Relaxed point defects in CaSnGeO5 (C2/c)

Each is one defect in a periodic cell, named by the atoms that it adds and removes. Nearby atoms may have rearranged, and its site needn't be the most stable one. Unless it was free, the lattice is the bulk crystal's, which may come from another functional.

F in place of one O atom (Ca10FGe10O49Sn10, charge -1), loosely relaxed in r2SCAN:
80
Lattice="6.288 4.5484 -6.664 7.2892 4.5484 6.6601 10.1829 -4.5484 -0.0029" pbc="T T T"
O 13.501 1.908 -5.866
Ge 12.359 2.929 -4.981
O 8.992 3.748 -5.006
Ca 15.712 1.554 -4.887
Ca 8.91 1.51 -4.819
O 11.228 1.905 -4.069
O 18.002 1.876 -4.14
O 6.333 4.002 -3.805
O 13.005 4.059 -3.776
Sn 11.744 0.02 -3.259
Sn 8.295 4.556 -3.345
Sn 15.003 4.559 -3.328
O 6.809 0.618 -2.935
O 10.257 5.095 -2.89
O 13.707 0.506 -2.658
O 15.54 2.695 -2.648
O 12.082 -1.906 -2.512
O 8.721 2.66 -2.538
Ca 17.856 3.077 -1.934
Ca 11.091 3.016 -1.762
Ge 10.874 -2.886 -1.66
O 4.153 0.76 -1.672
O 17.846 0.828 -1.676
Ge 7.468 1.721 -1.706
O 14.342 5.345 -1.651
Ge 10.958 6.183 -1.679
Ca 14.229 -1.55 -1.55
O 10.922 0.782 -1.633
Ge 14.706 1.538 -1.482
O 9.683 -1.884 -0.822
O 20.002 2.631 -0.752
O 6.305 2.737 -0.834
O 13.373 2.587 -0.737
O 11.679 5.022 -0.552
O 18.442 5.03 -0.597
O 1.44 0.521 -0.521
O 8.125 0.568 -0.533
Sn 16.883 0.14 -0.072
Sn 3.393 -0.032 -0.024
Sn 10.063 0.028 -0.017
Sn 13.639 4.528 0.006
Sn 20.386 4.56 0
F 14.188 -0.05 0.239
O 5.354 -0.519 0.497
O 8.663 4.08 0.502
O 22.34 4.08 0.534
O 11.879 -0.608 0.606
O 15.575 4.125 0.611
O 10.559 1.937 0.727
O 3.812 1.871 0.757
O 17.441 1.952 0.823
O 14.018 6.459 0.779
Ca 12.858 1.479 1.466
Ge 12.858 -1.637 1.627
O 9.253 -0.742 1.6
Ca 6.073 1.556 1.627
Ge 9.412 2.944 1.629
O 6.107 3.821 1.641
O 12.828 3.751 1.641
Ca 9.446 6.092 1.644
Ge 16.293 2.947 1.716
O 19.666 3.815 1.688
Ge 12.869 7.466 1.671
O 8.276 1.929 2.546
O 15.079 1.923 2.525
O 11.677 6.448 2.498
O 10.152 4.037 2.821
O 13.529 -0.593 2.904
O 17.024 4.009 2.928
Sn 15.51 0.013 3.3
Sn 12.12 4.558 3.292
O 10.698 0.596 3.732
O 17.468 0.554 3.807
O 5.808 2.669 4.102
O 12.593 2.7 4.144
Ca 8.05 3.046 4.926
Ca 14.789 3.045 4.936
O 14.812 0.782 4.985
Ge 11.42 1.654 4.957
O 10.25 2.644 5.841

F in place of one O atom (Ca10FGe10O49Sn10, atomic moments summing to 0.8 μB), loosely relaxed in r2SCAN:
80
Lattice="6.288 4.5484 -6.664 7.2892 4.5484 6.6601 10.1829 -4.5484 -0.0029" pbc="T T T"
O 13.524 1.91 -5.883
Ca 15.741 1.558 -4.983
Ge 12.361 2.919 -5.001
O 8.969 3.785 -4.981
O 11.204 1.914 -4.116
O 17.983 1.916 -4.096
O 13.058 4.075 -3.858
O 6.265 4.034 -3.846
Sn 11.663 0.025 -3.318
Sn 8.209 4.558 -3.324
O 6.812 0.517 -2.84
O 10.146 5.079 -2.781
O 13.61 0.535 -2.749
O 15.457 2.706 -2.708
O 12.078 -1.903 -2.561
O 8.664 2.665 -2.546
Ca 14.333 -1.55 -1.766
Ge 10.919 -2.893 -1.656
O 4.118 0.765 -1.671
O 10.881 0.796 -1.682
O 17.541 0.752 -1.677
Ge 7.525 1.636 -1.669
Ca 17.619 3.031 -1.661
O 14.323 5.349 -1.674
Ca 7.511 -1.511 -1.631
Ge 14.368 1.734 -1.629
Ca 10.872 3.056 -1.63
Ge 10.881 6.219 -1.643
O 13.071 2.733 -0.87
O 9.751 -1.891 -0.788
O 6.365 2.625 -0.763
O 19.874 2.669 -0.792
O 8.237 0.531 -0.492
O 1.445 0.552 -0.461
O 18.385 5.091 -0.475
O 11.609 5.143 -0.441
F 14.92 0.123 -0.244
Sn 3.399 0.008 0.008
Sn 10.204 0.014 -0.015
Sn 6.871 4.486 0.048
Sn 13.576 4.549 -0.021
Sn 20.354 4.559 -0.007
O 8.828 4.026 0.446
O 22.326 4.008 0.443
O 5.356 -0.539 0.462
O 12.147 -0.507 0.518
O 15.546 4.021 0.474
O 3.846 1.89 0.803
O 10.65 1.913 0.784
O 17.4 1.871 0.779
O 14.03 6.452 0.776
O 9.46 -0.733 1.631
Ca 16.28 6.072 1.638
Ge 12.857 7.459 1.64
Ge 12.865 -1.646 1.668
Ca 6.063 1.515 1.663
Ge 9.493 2.913 1.665
Ge 16.249 2.904 1.658
O 6.171 3.757 1.726
O 12.875 3.773 1.664
O 19.68 3.79 1.678
Ca 9.482 6.091 1.678
Ca 12.788 1.513 1.808
O 8.3 1.934 2.524
O 15.09 1.89 2.536
O 11.709 6.465 2.56
O 13.596 -0.54 2.844
O 10.19 4.046 2.828
O 16.991 4.022 2.814
Sn 8.735 0.048 3.299
Sn 15.541 0.002 3.341
Sn 12.15 4.553 3.326
O 10.721 0.575 3.784
O 17.489 0.52 3.854
O 5.767 2.646 4.124
O 12.577 2.652 4.117
O 14.783 0.786 4.99
Ge 11.401 1.664 5.005
Ca 7.975 3.044 5.068
O 10.233 2.66 5.886

F in place of one O atom (Ca24FGe24O119Sn24, charge +1), relaxed in r2SCAN:
192
Lattice="1.0012 0 13.3241 9.6823 -9.0967 -6.665 9.6823 9.0967 -6.665" pbc="T T T"
O 16.477 0.476 -9.484
O 14.957 -1.909 -9.214
Ge 17.071 1.752 -8.466
Ca 17.192 -1.573 -8.387
Ge 13.789 -2.911 -8.331
O 13.811 0.777 -8.329
Ca 13.737 3.038 -8.293
O 12.641 -1.899 -7.439
O 15.995 2.641 -7.432
O 14.508 -4.026 -7.159
O 11.123 0.53 -7.156
F 17.885 0.616 -7.236
Sn 9.684 -4.542 -6.666
Sn 13.085 0.004 -6.663
O 11.639 -5.08 -6.173
O 15.06 -0.485 -6.154
O 11.639 4.026 -6.184
O 10.126 -2.644 -5.883
O 16.902 -2.636 -5.909
O 13.501 1.912 -5.881
O 10.119 6.448 -5.883
Ca 9.004 -7.579 -5.083
O 19.048 -0.739 -5.071
Ge 12.353 -6.193 -4.993
O 8.962 -5.325 -5.003
Ca 12.35 -3.025 -4.997
Ge 8.964 -1.64 -5.001
Ge 15.744 -1.647 -5.001
O 12.369 -0.767 -4.994
Ca 8.96 1.519 -5.001
Ge 12.336 2.912 -4.995
O 8.96 3.775 -5.003
O 15.74 3.769 -4.987
Ca 12.353 6.076 -5.01
Ge 8.954 7.448 -5.003
Ca 15.622 1.519 -4.807
O 11.185 -7.186 -4.096
O 14.576 -2.651 -4.129
O 7.796 -2.637 -4.111
O 11.18 1.909 -4.106
O 17.94 1.879 -4.148
O 7.795 6.455 -4.1
O 6.293 -5.111 -3.803
O 13.057 -5.074 -3.814
O 16.449 -0.558 -3.791
O 9.677 -0.525 -3.824
O 6.276 4.026 -3.827
O 13.058 4.028 -3.822
O 9.656 8.583 -3.837
Sn 8.249 -4.524 -3.349
Sn 15.019 -4.549 -3.335
Sn 4.862 -0.003 -3.317
Sn 11.632 0.005 -3.333
Sn 18.403 0.003 -3.336
Sn 8.234 4.537 -3.338
O 13.605 0.55 -2.86
O 10.199 -4.022 -2.841
O 6.814 0.518 -2.838
O 10.189 5.08 -2.839
O 8.676 -6.456 -2.567
O 12.075 -1.897 -2.551
O 5.29 -1.911 -2.544
O 8.679 2.643 -2.55
O 15.451 2.655 -2.536
O 12.063 7.211 -2.539
O 10.83 -8.331 -1.665
Ca 10.917 -6.061 -1.677
O 7.511 -3.797 -1.663
O 14.301 -3.773 -1.669
Ge 4.115 -2.899 -1.661
Ge 10.91 -2.897 -1.667
Ca 7.514 -1.529 -1.653
Ca 14.306 -1.52 -1.676
O 4.123 0.774 -1.658
O 10.914 0.774 -1.663
O 17.687 0.783 -1.67
Ge 7.515 1.644 -1.663
Ca 4.114 3.025 -1.664
Ca 10.897 3.029 -1.655
O 7.514 5.307 -1.669
Ge 10.905 6.195 -1.668
Ge 14.289 1.651 -1.645
O 2.949 -1.9 -0.775
O 9.74 -1.906 -0.781
O 16.531 -1.901 -0.789
O 6.346 2.643 -0.783
O 13.122 2.648 -0.768
O 9.742 7.229 -0.794
O 4.824 -4.022 -0.484
O 11.616 -4.025 -0.496
O 1.422 0.531 -0.495
O 8.223 0.526 -0.486
O 15.004 0.528 -0.479
O 11.612 5.094 -0.477
Sn 6.779 -4.54 0.02
Sn 13.575 -4.548 -0.005
Sn 3.389 0.002 0.004
Sn 10.18 -0.002 0
Sn 16.967 -0.003 -0.006
Sn 6.781 4.543 0
Sn 13.576 4.546 0.006
O 8.739 -5.102 0.474
O 5.349 -0.53 0.49
O 12.138 -0.528 0.486
O 18.927 -0.542 0.467
O 8.743 4.03 0.493
O 15.54 4.009 0.491
O 10.611 -7.224 0.787
O 7.227 -2.647 0.788
O 14.016 -2.646 0.777
O 3.83 1.901 0.788
O 10.617 1.906 0.779
O 17.42 1.889 0.789
Ca 16.249 -3.034 1.648
Ge 9.439 -6.211 1.664
O 12.845 -5.321 1.659
Ca 9.454 -3.033 1.665
Ge 12.84 -1.656 1.657
Ge 6.06 -1.643 1.67
O 2.656 -0.766 1.667
O 9.454 -0.778 1.665
O 16.254 -0.776 1.669
Ca 6.066 1.52 1.659
Ca 12.834 1.521 1.676
Ge 9.45 2.904 1.664
Ge 16.248 2.889 1.666
O 6.059 3.773 1.665
O 12.848 3.777 1.67
Ca 9.432 6.068 1.678
O 11.675 -2.656 2.538
O 11.68 6.464 2.541
O 4.892 -2.639 2.554
O 8.29 1.903 2.551
O 15.085 1.893 2.556
O 10.158 -5.099 2.839
O 6.767 -0.526 2.847
O 13.539 -0.537 2.844
O 10.16 4.03 2.836
Sn 12.121 -4.551 3.324
Sn 5.333 -4.532 3.338
Sn 1.929 0.004 3.332
Sn 8.731 -0.002 3.331
Sn 15.484 -0.021 3.32
Sn 12.116 4.551 3.33
O 10.685 -8.573 3.795
O 7.293 -4.021 3.829
O 14.079 -4.027 3.817
O 3.876 0.529 3.847
O 10.692 0.524 3.818
O 7.299 5.083 3.807
O 14.077 5.081 3.825
O 12.567 -6.46 4.094
O 9.176 -1.905 4.111
O 5.775 2.644 4.11
O 12.558 2.646 4.106
O 9.174 7.195 4.08
Ge 11.399 -7.454 4.978
Ca 8.002 -6.059 5.013
O 4.604 -3.769 5.006
O 11.403 -3.776 4.989
Ge 8.011 -2.899 5
Ca 4.625 -1.512 4.996
Ca 11.407 -1.518 4.995
O 8.009 0.772 4.997
Ge 4.615 1.649 5.004
Ge 11.398 1.643 4.996
Ca 8.006 3.027 4.992
O 11.399 5.33 4.991
Ge 8.011 6.2 4.984
Ca 11.398 7.578 5.006
O 10.241 -6.451 5.871
O 6.846 -1.903 5.887
O 3.443 2.641 5.89
O 10.235 2.646 5.878
O 8.722 -4.02 6.176
O 5.332 0.531 6.176
O 8.721 5.085 6.164
Sn 0.658 -0.05 6.707
Sn 7.29 0 6.665
Sn 10.677 4.548 6.653
O 9.251 -0.526 7.148
O 2.559 -0.536 7.167
O 5.849 4.014 7.151
O 7.733 1.901 7.444
O 4.366 -2.666 7.469
Ca 6.584 -3.035 8.326
O 6.563 -0.777 8.331
Ge 6.569 2.9 8.327
Ge 3.224 -1.67 8.37
Ca 3.207 1.534 8.363
O 5.412 1.9 9.223
O 3.897 -0.534 9.542

One O vacancy (Ca10Ge10O49Sn10, charge +2), loosely relaxed in r2SCAN:
79
Lattice="6.288 4.5484 -6.664 7.2892 4.5484 6.6601 10.1829 -4.5484 -0.0029" pbc="T T T"
O 13.528 1.882 -5.942
Ca 15.866 1.492 -5.255
Ge 12.322 2.765 -5.008
O 8.917 3.763 -4.993
Ca 8.877 1.499 -4.898
O 11.11 1.746 -4.26
O 17.956 1.91 -4.109
O 6.242 4.043 -3.869
O 13.192 3.417 -3.537
Sn 11.581 -0.048 -3.338
Sn 8.199 4.558 -3.343
O 6.84 0.573 -2.908
O 10.145 5.027 -2.758
O 13.564 0.531 -2.74
O 12.105 -1.938 -2.584
O 8.653 2.694 -2.501
O 15.506 2.741 -2.452
Ge 13.847 2.186 -2.271
Ca 14.343 -1.55 -1.819
Ge 10.93 -2.94 -1.719
O 10.894 0.821 -1.69
O 17.54 0.761 -1.691
Ge 7.507 1.638 -1.668
Ca 17.707 3.029 -1.678
O 14.276 5.305 -1.716
Ge 10.914 6.212 -1.694
O 4.215 0.761 -1.6
Ca 10.708 3.093 -1.353
O 9.797 -1.916 -0.808
O 19.915 2.644 -0.816
O 6.367 2.677 -0.759
O 13.092 2.66 -0.762
O 1.434 0.537 -0.482
O 8.232 0.516 -0.514
O 18.416 5.032 -0.531
O 11.651 5.172 -0.46
Sn 3.403 0.004 0.041
Sn 10.205 -0.005 -0.027
Sn 7.034 4.501 0.042
Sn 13.59 4.539 0.008
Sn 20.37 4.53 -0.036
O 22.345 3.94 0.385
O 12.155 -0.486 0.522
O 8.916 3.994 0.493
O 15.546 4.045 0.519
O 5.385 -0.438 0.741
O 3.815 1.911 0.787
O 10.63 1.879 0.818
O 17.43 1.885 0.762
O 14.024 6.437 0.768
O 16.043 -0.639 1.479
O 9.428 -0.779 1.637
Ca 6.012 1.633 1.607
Ge 16.236 2.871 1.645
Ge 12.85 7.435 1.641
Ge 12.843 -1.64 1.677
O 12.807 3.766 1.662
O 19.711 3.778 1.677
Ca 9.551 6.098 1.682
Ge 9.518 2.871 1.759
Ca 12.745 1.504 1.86
O 8.241 1.874 2.477
O 15.043 1.87 2.486
O 11.713 6.457 2.597
O 13.551 -0.563 2.891
O 16.929 3.892 2.917
O 10.182 3.997 2.932
Sn 15.509 0 3.304
Sn 8.875 0.066 3.325
Sn 12.17 4.544 3.36
O 10.785 0.673 3.722
O 17.491 0.479 3.776
O 5.768 2.614 3.985
O 12.646 2.682 4.183
Ca 14.921 3.031 4.881
O 14.847 0.776 4.983
Ge 11.454 1.684 5.033
Ca 7.934 3.02 5.146
O 10.274 2.656 5.914

One Ca vacancy (Ca9Ge10O50Sn10, charge -2), loosely relaxed in r2SCAN:
79
Lattice="6.288 4.5484 -6.664 7.2892 4.5484 6.6601 10.1829 -4.5484 -0.0029" pbc="T T T"
O 13.393 1.966 -6.066
Ca 8.945 1.545 -4.965
Ge 12.365 2.898 -5
O 8.874 3.807 -5.022
O 11.195 1.904 -4.107
O 18.092 1.971 -3.944
O 13.072 3.984 -3.794
O 6.253 3.786 -3.641
Sn 11.64 0.006 -3.309
Sn 15.043 4.51 -3.344
Sn 8.159 4.567 -3.348
O 6.814 0.516 -2.843
O 13.568 0.546 -2.788
O 10.16 5.014 -2.797
O 12.096 -1.927 -2.61
O 8.683 2.652 -2.548
O 15.498 2.772 -2.312
Ca 14.415 -1.499 -1.828
Ca 17.753 3.031 -1.776
Ge 10.906 -2.894 -1.7
O 4.162 0.787 -1.666
O 17.678 0.77 -1.65
Ge 7.511 1.653 -1.675
O 14.286 5.339 -1.688
Ge 10.885 6.174 -1.671
Ca 7.472 -1.536 -1.58
O 10.886 0.771 -1.647
Ge 14.322 1.661 -1.648
Ca 10.886 3.016 -1.639
O 9.719 -1.798 -1.027
O 6.357 2.642 -0.764
O 19.918 2.642 -0.79
O 13.128 2.625 -0.741
O 1.472 0.536 -0.558
O 8.194 0.548 -0.471
O 15.011 0.506 -0.485
O 18.427 5.019 -0.539
O 11.627 5.067 -0.498
Sn 10.144 -0.056 0.013
Sn 3.392 0.027 -0.003
Sn 13.589 4.549 -0.014
Sn 6.792 4.551 0.011
Sn 20.434 4.558 0.005
O 22.344 3.794 0.296
O 12.111 -0.557 0.466
O 8.755 4.028 0.505
O 15.532 4.061 0.52
O 5.313 -0.467 0.576
O 3.832 1.908 0.796
O 10.608 1.898 0.769
O 17.427 1.898 0.807
O 14.041 6.427 0.805
Ca 12.852 1.513 1.589
Ge 12.837 -1.641 1.66
O 9.442 -0.811 1.666
Ca 6.071 1.513 1.694
Ge 9.455 2.89 1.678
Ge 16.261 2.922 1.656
O 6.087 3.763 1.665
O 12.859 3.764 1.656
O 19.721 3.808 1.685
Ca 9.481 6.086 1.652
Ge 12.857 7.464 1.652
O 15.095 1.913 2.522
O 11.678 6.415 2.497
O 8.285 1.896 2.551
O 13.582 -0.45 2.754
O 10.184 4.018 2.835
O 17 4.062 2.784
Sn 15.526 0.006 3.303
Sn 12.14 4.543 3.319
O 17.485 0.491 3.818
O 10.704 0.58 3.781
O 5.734 2.608 4.047
O 12.575 2.664 4.145
O 14.805 0.755 4.963
Ge 11.414 1.638 5.008
Ca 7.913 3.036 5.116
O 10.263 2.643 5.912

One Ca vacancy (Ca9Ge10O50Sn10, charge -1, atomic moments summing to 0.8 μB), loosely relaxed in r2SCAN:
79
Lattice="6.288 4.5484 -6.664 7.2892 4.5484 6.6601 10.1829 -4.5484 -0.0029" pbc="T T T"
O 13.455 1.978 -6.078
Ge 12.372 2.892 -5.054
Ca 8.954 1.551 -4.968
O 8.868 3.809 -5.019
O 11.211 1.92 -4.144
O 18.046 1.974 -3.932
O 13.164 3.986 -3.897
O 6.237 3.791 -3.619
Sn 11.671 0.022 -3.362
Sn 8.149 4.562 -3.343
Sn 15.013 4.562 -3.23
O 6.801 0.501 -2.821
O 13.59 0.566 -2.826
O 10.167 5.022 -2.814
O 12.108 -1.896 -2.611
O 8.68 2.635 -2.538
O 15.487 2.788 -2.328
Ca 14.456 -1.493 -1.898
Ge 10.929 -2.876 -1.709
O 4.141 0.796 -1.666
O 10.951 0.814 -1.704
Ge 7.511 1.636 -1.662
Ge 14.311 1.664 -1.655
Ca 17.75 3.008 -1.707
Ge 10.887 6.177 -1.675
O 17.683 0.757 -1.641
Ca 10.863 3.047 -1.616
O 14.227 5.388 -1.631
O 9.73 -1.786 -1.018
O 19.926 2.648 -0.793
O 6.362 2.614 -0.742
O 13.127 2.643 -0.748
O 8.219 0.502 -0.469
O 15.001 0.504 -0.497
O 1.467 0.573 -0.534
O 18.431 5.033 -0.535
O 11.609 5.077 -0.48
Sn 10.178 -0.016 -0.108
Sn 3.38 0.033 -0.004
Sn 6.786 4.538 0.007
Sn 13.567 4.551 0.034
Sn 20.459 4.566 -0.01
O 22.368 3.798 0.297
O 5.312 -0.465 0.547
O 8.756 3.995 0.489
O 15.527 4.056 0.516
O 12.018 -0.555 0.578
O 3.819 1.909 0.812
O 10.596 1.857 0.766
O 17.426 1.897 0.79
O 14.038 6.423 0.847
Ca 12.863 1.51 1.614
Ca 9.492 6.072 1.617
Ge 12.837 -1.662 1.7
O 9.447 -0.854 1.665
Ca 6.045 1.52 1.693
Ge 9.449 2.869 1.673
Ge 16.27 2.923 1.653
O 6.099 3.761 1.667
O 12.84 3.751 1.681
O 19.739 3.797 1.653
Ge 12.851 7.47 1.672
O 8.292 1.832 2.513
O 15.106 1.919 2.531
O 11.675 6.412 2.507
O 13.593 -0.46 2.764
O 10.172 4.002 2.822
O 17.015 4.063 2.781
Sn 15.543 0.003 3.3
Sn 12.117 4.533 3.336
O 10.684 0.54 3.784
O 17.495 0.501 3.831
O 5.745 2.612 4.055
O 12.554 2.639 4.124
O 14.815 0.753 4.95
Ge 11.398 1.632 5.009
Ca 14.769 2.993 5.004
Ca 7.844 3.088 5.243
O 10.243 2.642 5.901

One Ge vacancy (Ca10Ge9O50Sn10, charge -4), loosely relaxed in r2SCAN:
79
Lattice="6.288 4.5484 -6.664 7.2892 4.5484 6.6601 10.1829 -4.5484 -0.0029" pbc="T T T"
O 13.487 1.894 -5.871
Ge 12.333 2.909 -4.996
O 8.956 3.794 -4.999
Ca 8.931 1.529 -4.947
Ca 15.338 1.449 -4.191
O 11.166 1.911 -4.118
O 17.992 1.894 -4.034
O 13.054 4.068 -3.878
O 6.301 3.894 -3.745
Sn 11.736 -0.012 -3.351
Sn 15.048 4.504 -3.268
Sn 8.258 4.55 -3.305
O 13.657 0.356 -3.127
O 6.838 0.583 -2.906
O 10.221 5.034 -2.787
O 12.084 -1.969 -2.623
O 8.707 2.639 -2.545
O 15.565 2.8 -2.464
Ge 10.914 -2.891 -1.682
Ca 14.309 -1.286 -1.708
O 10.949 0.711 -1.66
O 4.136 0.858 -1.68
Ge 7.52 1.655 -1.674
Ca 11.018 2.97 -1.686
O 14.258 5.416 -1.67
O 17.682 0.728 -1.636
Ge 10.872 6.214 -1.637
Ca 17.513 3.026 -1.537
O 9.702 -1.848 -0.96
O 19.845 2.71 -0.891
O 13.012 2.832 -0.857
O 6.359 2.593 -0.744
O 1.462 0.541 -0.516
O 8.201 0.499 -0.517
O 18.377 5.141 -0.473
O 11.535 5.242 -0.327
O 14.943 0.336 -0.249
Sn 10.16 -0.067 -0.002
Sn 3.407 0.036 -0.021
Sn 16.861 -0.009 0.028
Sn 13.549 4.521 -0.035
Sn 20.336 4.561 -0.004
O 12.111 -0.717 0.381
O 5.338 -0.523 0.486
O 8.721 3.993 0.505
O 22.281 4.024 0.524
O 15.57 4.079 0.532
O 10.615 1.86 0.709
Ca 13.26 1.421 0.831
O 17.415 1.89 0.793
O 14.025 6.453 0.776
O 3.865 1.836 0.913
O 19.453 3.702 1.532
O 9.421 -0.83 1.648
Ca 6.14 1.497 1.609
Ge 9.486 2.855 1.638
Ca 9.501 6.02 1.572
Ge 12.831 -1.677 1.681
Ge 16.294 2.937 1.678
O 12.915 3.72 1.706
Ge 12.845 7.437 1.651
O 6.243 3.709 1.793
O 8.331 1.855 2.532
O 15.132 1.917 2.549
O 11.671 6.407 2.479
O 13.583 -0.464 2.712
O 10.188 3.981 2.829
O 16.99 4.051 2.861
Sn 15.498 -0.002 3.312
Sn 12.147 4.55 3.32
O 10.715 0.651 3.793
O 17.454 0.504 3.864
O 5.754 2.662 4.155
O 12.615 2.81 4.337
Ca 14.837 3.027 4.912
O 14.759 0.771 4.978
Ge 11.417 1.707 4.995
Ca 8.015 3.057 4.972
O 10.221 2.696 5.874

One Ge vacancy (Ca10Ge9O50Sn10, charge -3, atomic moments summing to 0.8 μB), loosely relaxed in r2SCAN:
79
Lattice="6.288 4.5484 -6.664 7.2892 4.5484 6.6601 10.1829 -4.5484 -0.0029" pbc="T T T"
O 13.486 1.898 -5.874
Ca 8.969 1.55 -4.952
Ge 12.329 2.918 -5.011
O 8.958 3.809 -4.999
Ca 15.299 1.42 -4.261
O 11.177 1.932 -4.098
O 17.959 1.916 -4.004
O 13.033 4.088 -3.886
O 6.295 3.913 -3.749
Sn 11.755 -0.004 -3.342
Sn 8.242 4.554 -3.301
Sn 15.001 4.561 -3.296
O 13.674 0.356 -3.14
O 6.833 0.552 -2.894
O 10.201 5.03 -2.791
O 12.083 -1.955 -2.604
O 8.707 2.635 -2.542
O 15.348 2.798 -2.373
Ge 10.91 -2.873 -1.661
Ca 14.318 -1.287 -1.712
O 4.14 0.84 -1.7
Ge 7.527 1.636 -1.672
Ca 11.047 2.972 -1.746
O 14.262 5.449 -1.68
O 10.966 0.721 -1.647
O 17.639 0.744 -1.643
Ge 10.878 6.194 -1.639
Ca 17.492 3.022 -1.467
O 13.227 2.819 -0.957
O 9.702 -1.851 -0.903
O 19.854 2.669 -0.853
O 6.367 2.581 -0.743
O 1.461 0.546 -0.51
O 8.218 0.49 -0.507
O 18.382 5.133 -0.48
O 11.586 5.145 -0.405
O 14.935 0.328 -0.229
Sn 10.164 -0.061 0.022
Sn 3.404 0.039 -0.033
Sn 16.851 -0.014 0.03
Sn 20.332 4.55 0.003
Sn 13.605 4.567 -0.031
O 12.098 -0.686 0.42
O 5.338 -0.527 0.462
O 8.731 4.012 0.47
O 22.28 4.03 0.536
O 15.598 4.085 0.526
O 10.652 1.871 0.705
O 17.403 1.897 0.794
O 14.039 6.472 0.784
Ca 13.302 1.392 0.897
O 3.838 1.848 0.899
O 19.422 3.709 1.533
Ca 6.113 1.52 1.581
Ge 9.496 2.877 1.599
O 12.915 3.703 1.641
Ca 9.461 6.033 1.619
Ge 12.814 -1.676 1.698
O 9.432 -0.852 1.701
Ge 16.302 2.948 1.7
Ge 12.845 7.442 1.661
O 6.282 3.72 1.809
O 8.337 1.87 2.487
O 11.678 6.389 2.464
O 15.131 1.929 2.562
O 13.594 -0.456 2.705
O 10.193 3.984 2.804
O 16.993 4.063 2.883
Sn 15.505 -0.005 3.315
Sn 12.15 4.528 3.296
O 10.675 0.549 3.856
O 17.448 0.531 3.877
O 5.75 2.658 4.159
O 12.597 2.746 4.244
Ca 14.83 3.013 4.914
O 14.758 0.756 4.985
Ge 11.405 1.685 4.982
Ca 8.004 3.095 4.986
O 10.226 2.69 5.864

One Sn vacancy (Ca10Ge10O50Sn9, charge -4), loosely relaxed in r2SCAN:
79
Lattice="6.288 4.5484 -6.664 7.2892 4.5484 6.6601 10.1829 -4.5484 -0.0029" pbc="T T T"
O 13.5 1.882 -5.937
Ge 12.363 2.896 -5.071
O 9.158 3.814 -4.949
Ca 8.73 1.718 -4.751
Ca 15.954 1.225 -4.398
O 11.171 1.901 -4.209
O 17.967 2.084 -4.103
O 13.038 3.916 -3.787
O 5.799 3.542 -3.424
Sn 15.017 4.479 -3.368
Sn 11.637 0.07 -3.301
O 10.673 5.559 -3.245
O 13.617 0.633 -2.881
O 6.695 0.475 -2.777
O 8.686 2.466 -2.568
O 12.157 -1.81 -2.478
O 15.484 2.647 -2.461
Ca 10.698 3.328 -2.275
Ca 17.927 2.831 -1.922
Ge 11.13 6.338 -1.769
Ge 10.95 -2.834 -1.662
Ca 14.428 -1.523 -1.694
O 4.05 0.743 -1.697
O 17.498 0.736 -1.72
Ge 7.49 1.64 -1.662
O 14.329 5.33 -1.7
O 10.972 0.91 -1.635
Ge 14.291 1.654 -1.597
Ca 7.433 -1.496 -1.52
O 9.743 -1.8 -0.933
O 20.064 2.657 -0.84
O 13.156 2.669 -0.732
O 11.643 5.007 -0.711
O 1.419 0.481 -0.585
O 6.366 2.557 -0.634
O 18.471 4.939 -0.603
O 8.231 0.498 -0.485
O 14.888 0.504 -0.387
Sn 3.403 -0.008 0.037
Sn 10.183 0.002 -0.002
Sn 16.964 0.009 -0.042
Sn 20.413 4.516 0.009
Sn 13.531 4.584 -0.02
O 5.48 -0.503 0.38
O 12.136 -0.495 0.477
O 3.818 1.993 0.631
O 8.765 4.07 0.583
O 15.474 4.16 0.593
O 22.302 4.092 0.7
O 17.361 1.956 0.807
O 13.882 6.443 0.828
O 10.623 1.803 0.93
Ca 12.934 1.498 1.512
O 9.394 -0.905 1.629
O 12.782 3.735 1.635
Ge 12.875 -1.638 1.654
Ca 5.939 1.524 1.69
Ge 9.417 2.839 1.659
Ge 16.246 3.008 1.677
O 6.135 3.807 1.695
O 19.617 3.77 1.69
Ge 12.633 7.309 1.76
Ca 9.181 6.041 1.918
O 11.421 6.107 2.259
O 8.21 1.812 2.475
O 15.08 1.976 2.541
O 13.672 -0.473 2.77
O 16.979 4.067 2.888
O 10.05 3.792 3.026
Sn 15.601 0.112 3.327
Sn 12.055 4.438 3.328
O 17.606 0.761 3.631
O 10.677 0.482 3.767
O 12.576 2.573 4.112
O 6.054 2.992 4.398
Ca 8.293 3.059 4.741
O 14.874 0.816 5.019
Ge 11.411 1.542 4.976
O 10.296 2.593 5.849
